Relaxed point defects in InAg2Y2 (P4/mbm)

Each is one defect in a periodic cell, named by the atoms that it adds and removes. Nearby atoms may have rearranged, and its site needn't be the most stable one. Unless it was free, the lattice is the bulk crystal's, which may come from another functional.

One In vacancy (Ag24In11Y24), relaxed in r2SCAN:
59
Lattice="7.8134 7.8134 0 -7.8134 7.8134 0 0 0 11.7098" pbc="T T T"
Ag 0.973 2.951 0
In -3.907 3.907 0
In 3.907 3.907 0
Ag -1.008 4.919 0
Ag -4.863 6.84 0
Ag 2.894 6.805 0
In 0 7.813 0
Ag -2.894 8.822 0
Ag 4.863 8.786 0
Ag 1.008 10.708 0
Ag -0.973 12.676 0
Y -1.408 2.611 1.955
Y 1.33 5.251 1.972
Y 5.202 6.405 1.955
Y -2.563 6.483 1.972
Y 2.563 9.144 1.972
Y -5.202 9.221 1.955
Y -1.33 10.376 1.972
Y 1.408 13.016 1.955
Ag 0.946 2.893 3.875
In -3.907 3.907 3.912
In 3.907 3.907 3.912
Ag -0.995 4.901 3.918
Ag 2.912 6.819 3.918
Ag -4.92 6.867 3.875
Ag -2.912 8.808 3.918
Ag 4.92 8.759 3.875
Ag 0.995 10.725 3.918
Ag -0.946 12.733 3.875
In 0 7.813 3.95
In 0 0 4.107
Y -1.397 2.578 5.855
Y 1.346 5.224 5.855
Y 5.235 6.416 5.855
Y -2.589 6.468 5.855
Y -5.235 9.21 5.855
Y 2.589 9.159 5.855
Y -1.346 10.403 5.855
Y 1.397 13.048 5.855
In 0 0 7.603
Ag 0.946 2.893 7.835
In -3.907 3.907 7.798
In 3.907 3.907 7.798
Ag -0.995 4.901 7.792
Ag 2.912 6.819 7.792
Ag -4.92 6.867 7.835
In 0 7.813 7.759
Ag -2.912 8.808 7.792
Ag 4.92 8.759 7.835
Ag 0.995 10.725 7.792
Ag -0.946 12.733 7.835
Y 1.33 5.251 9.738
Y -2.563 6.483 9.738
Y 2.563 9.144 9.738
Y -1.33 10.376 9.738
Y -1.408 2.611 9.755
Y 5.202 6.405 9.755
Y -5.202 9.221 9.755
Y 1.408 13.016 9.755
